Relaxed structures: Fd-3m LaMg2(111) on Pnma PtSi(100)

2 cells of LaMg2(111) on 3 of PtSi(100), with [10-1] along [001]; the film is strained by +0.9% and −4.2% in the plane and +1.3% along its normal. The learned potential PET-MAD placed the film on the substrate, for up to three pairs of terminations. DFT then relaxed up to 6 Å on each side of the interface, with the rest of the substrate held and the rest of the film rigid, and the same atoms of each slab alone.

The interface (12 La, 24 Mg, 30 Pt and 30 Si atoms), relaxed in r2SCAN+rVV10:
96
Lattice="0 5.9317 0 -10.8184 0 0 0 0 40.96" pbc="T T F"
Si -9.926 0.511 6.723
Si -6.319 0.511 6.723
Si -2.713 0.511 6.723
Pt -8.123 1.81 7.539
Pt -4.517 1.81 7.539
Pt -0.911 1.81 7.539
Pt -9.924 4.213 7.646
Pt -6.318 4.213 7.646
Pt -2.712 4.213 7.646
Si -8.119 5.472 8.488
Si -4.513 5.472 8.488
Si -0.907 5.472 8.488
Si -9.921 2.467 9.32
Si -6.315 2.467 9.32
Si -2.709 2.467 9.32
Pt -8.12 1.109 10.376
Pt -4.513 1.109 10.376
Pt -0.907 1.109 10.376
Pt -9.924 4.755 10.465
Pt -6.318 4.755 10.465
Pt -2.712 4.755 10.465
Si -8.119 3.408 11.34
Si -4.513 3.408 11.34
Si -0.907 3.408 11.34
Si -9.917 0.491 12.206
Si -6.311 0.491 12.206
Si -2.705 0.491 12.206
Pt -8.114 1.819 13.172
Pt -4.508 1.819 13.172
Pt -0.901 1.819 13.172
Pt -9.917 4.113 13.229
Pt -6.311 4.113 13.229
Pt -2.705 4.113 13.229
Si -8.114 5.441 14.196
Si -4.508 5.441 14.196
Si -0.901 5.441 14.196
Si -9.958 2.494 15.013
Si -6.303 2.482 15.001
Si -2.705 2.516 15.038
Pt -8.132 1.171 15.886
Pt -4.51 1.178 15.956
Pt -0.927 1.175 15.977
Pt -9.967 4.803 16.009
Pt -6.281 4.8 15.961
Pt -2.707 4.801 16.074
Si -8.128 3.483 16.934
Si -4.483 3.439 17.077
Si -0.909 3.463 17.112
Si -9.906 0.461 17.825
Si -6.295 0.482 17.775
Si -2.683 0.482 17.919
Pt -8.113 1.778 18.639
Pt -6.353 4.061 18.732
Pt -4.526 1.739 18.822
Pt -0.828 1.764 18.829
Pt -9.798 4.123 18.874
Pt -2.706 4.069 18.969
Si -4.649 5.363 19.648
Si -0.801 5.4 19.62
Si -7.978 5.577 19.677
Mg -0.735 3.338 21.242
La -2.735 0.68 21.269
La -7.887 3.138 21.259
Mg -6.162 0.259 21.781
La -4.339 3.341 21.835
La -9.799 0.363 21.859
Mg -9.834 3.315 24.113
Mg -1.678 4.797 24.105
Mg -1.661 1.865 24.24
Mg -4.389 0.35 24.255
Mg -7.111 1.764 24.287
Mg -7.091 4.742 24.262
La -9.826 0.326 26.094
La -4.428 3.3 26.102
Mg -2.613 0.321 26.772
Mg -8.022 3.287 26.772
La -6.184 0.321 27.385
La -0.775 3.287 27.385
Mg -0.81 0.317 29.331
Mg -8.921 1.804 29.334
Mg -3.508 1.805 29.337
Mg -6.22 3.283 29.331
Mg -8.917 4.771 29.337
Mg -3.512 4.77 29.334
La -6.253 0.322 31.287
La -0.843 3.288 31.287
Mg -9.813 0.319 31.839
Mg -4.404 3.285 31.839
La -2.575 0.317 32.483
La -7.985 3.282 32.483
Mg -8.011 0.321 34.342
Mg -10.704 1.793 34.317
Mg -5.283 1.802 34.315
Mg -2.602 3.286 34.342
Mg -10.692 4.768 34.315
Mg -5.294 4.759 34.317

The strained slab of Fd-3m LaMg2(111) alone (12 La and 24 Mg atoms), relaxed in r2SCAN+rVV10:
36
Lattice="0 5.9317 0 -10.8184 0 0 0 0 26.88" pbc="T T F"
La -2.581 0.286 6.815
La -7.992 3.251 6.815
Mg -6.135 0.287 7.223
Mg -0.726 3.253 7.223
La -9.705 0.29 7.963
La -4.294 3.255 7.963
Mg -4.331 0.289 9.825
Mg -7.045 1.774 9.835
Mg -1.635 1.769 9.837
Mg -9.74 3.255 9.825
Mg -7.045 4.735 9.836
Mg -1.636 4.74 9.836
La -9.786 0.29 11.8
La -4.377 3.256 11.8
Mg -2.542 0.29 12.402
Mg -7.951 3.256 12.402
La -6.114 0.29 13.015
La -0.704 3.256 13.015
Mg -0.739 0.285 14.961
Mg -8.85 1.773 14.963
Mg -3.437 1.774 14.966
Mg -6.149 3.251 14.961
Mg -8.846 4.739 14.966
Mg -3.441 4.739 14.963
La -6.182 0.29 16.917
La -0.772 3.256 16.917
Mg -9.742 0.288 17.468
Mg -4.333 3.253 17.468
La -2.504 0.285 18.113
La -7.914 3.251 18.113
Mg -10.633 1.762 19.946
Mg -5.212 1.77 19.945
Mg -10.621 4.736 19.945
Mg -5.223 4.728 19.946
Mg -7.94 0.289 19.972
Mg -2.531 3.255 19.972

The interface (12 La, 24 Mg, 30 Pt and 30 Si atoms), relaxed in r2SCAN+rVV10:
96
Lattice="0 5.9317 0 -10.8184 0 0 0 0 40.96" pbc="T T F"
Si -9.926 0.511 6.721
Si -6.319 0.511 6.721
Si -2.713 0.511 6.721
Pt -8.123 1.81 7.536
Pt -4.517 1.81 7.536
Pt -0.911 1.81 7.536
Pt -9.924 4.213 7.643
Pt -6.318 4.213 7.643
Pt -2.712 4.213 7.643
Si -8.119 5.472 8.485
Si -4.513 5.472 8.485
Si -0.907 5.472 8.485
Si -9.921 2.467 9.317
Si -6.315 2.467 9.317
Si -2.709 2.467 9.317
Pt -8.12 1.109 10.373
Pt -4.513 1.109 10.373
Pt -0.907 1.109 10.373
Pt -9.924 4.755 10.462
Pt -6.318 4.755 10.462
Pt -2.712 4.755 10.462
Si -8.119 3.408 11.337
Si -4.513 3.408 11.337
Si -0.907 3.408 11.337
Si -9.917 0.491 12.204
Si -6.311 0.491 12.204
Si -2.705 0.491 12.204
Pt -8.114 1.819 13.17
Pt -4.508 1.819 13.17
Pt -0.901 1.819 13.17
Pt -9.917 4.113 13.227
Pt -6.311 4.113 13.227
Pt -2.705 4.113 13.227
Si -8.114 5.441 14.193
Si -4.508 5.441 14.193
Si -0.901 5.441 14.193
Si -9.891 2.501 15.029
Si -6.342 2.51 15.037
Si -2.712 2.482 14.998
Pt -4.522 1.177 15.887
Pt -0.902 1.175 15.884
Pt -8.118 1.164 15.99
Pt -9.892 4.806 16.05
Pt -2.712 4.788 15.956
Pt -6.343 4.811 16.078
Si -4.536 3.48 17.012
Si -0.878 3.482 16.997
Si -8.115 3.472 17.086
Si -2.693 0.393 17.764
Si -9.863 0.454 17.91
Si -6.357 0.459 17.943
Pt -4.47 1.726 18.631
Pt -0.918 1.732 18.622
Pt -2.682 3.999 18.777
Pt -8.116 1.842 18.863
Pt -9.864 4.152 18.971
Pt -6.341 4.155 19.007
Si -4.349 5.404 19.671
Si -1.015 5.414 19.695
Si -8.155 5.703 20.027
Mg -2.662 1.484 20.707
Mg -10.504 2.018 20.889
Mg -5.487 2.209 20.997
Mg -8.049 3.357 21.126
Mg -10.309 4.939 21.646
Mg -5.918 5.228 21.595
La -2.714 4.279 22.304
La -8.163 0.805 23.202
Mg -0.891 0.975 23.588
Mg -6.279 3.671 23.833
La -4.374 0.882 24.239
La -9.868 3.725 24.566
Mg -9.885 0.808 26.276
Mg -7.177 2.295 26.278
Mg -1.764 2.296 26.281
Mg -4.476 3.774 26.276
Mg -7.173 5.262 26.281
Mg -1.768 5.261 26.278
La -4.503 0.81 28.221
La -9.912 3.776 28.221
Mg -8.081 0.812 28.837
Mg -2.672 3.778 28.837
La -0.834 0.812 29.451
La -6.244 3.778 29.451
Mg -6.254 0.811 31.363
Mg -8.964 2.29 31.379
Mg -3.55 2.292 31.37
Mg -0.845 3.777 31.363
Mg -8.959 5.257 31.37
Mg -3.555 5.256 31.379
La -0.915 0.809 33.264
La -6.324 3.775 33.264
Mg -4.425 0.81 33.99
Mg -9.835 3.776 33.99
La -7.929 0.804 34.327
La -2.519 3.769 34.327

The strained slab of Fd-3m LaMg2(111) alone (12 La and 24 Mg atoms), relaxed in r2SCAN+rVV10:
36
Lattice="0 5.9317 0 -10.8184 0 0 0 0 26.88" pbc="T T F"
Mg -2.59 0.787 6.83
Mg -10.759 2.261 6.848
Mg -5.349 2.28 6.848
Mg -7.999 3.753 6.83
Mg -10.758 5.246 6.848
Mg -5.349 5.227 6.848
La -8.056 0.788 8.822
La -2.647 3.753 8.822
Mg -0.801 0.788 9.378
Mg -6.211 3.754 9.378
La -4.352 0.788 9.849
La -9.762 3.754 9.849
Mg -9.816 0.786 11.916
Mg -7.108 2.273 11.918
Mg -1.695 2.274 11.921
Mg -4.406 3.751 11.916
Mg -7.104 5.24 11.921
Mg -1.699 5.239 11.918
La -4.434 0.788 13.861
La -9.843 3.753 13.861
Mg -8.012 0.79 14.478
Mg -2.603 3.756 14.478
La -0.765 0.79 15.091
La -6.175 3.756 15.091
Mg -6.185 0.789 17.003
Mg -8.895 2.268 17.019
Mg -3.481 2.269 17.011
Mg -0.776 3.755 17.003
Mg -8.89 5.235 17.011
Mg -3.486 5.234 17.019
La -0.846 0.787 18.905
La -6.255 3.752 18.905
Mg -4.356 0.788 19.631
Mg -9.765 3.754 19.631
La -7.86 0.781 19.968
La -2.45 3.747 19.968
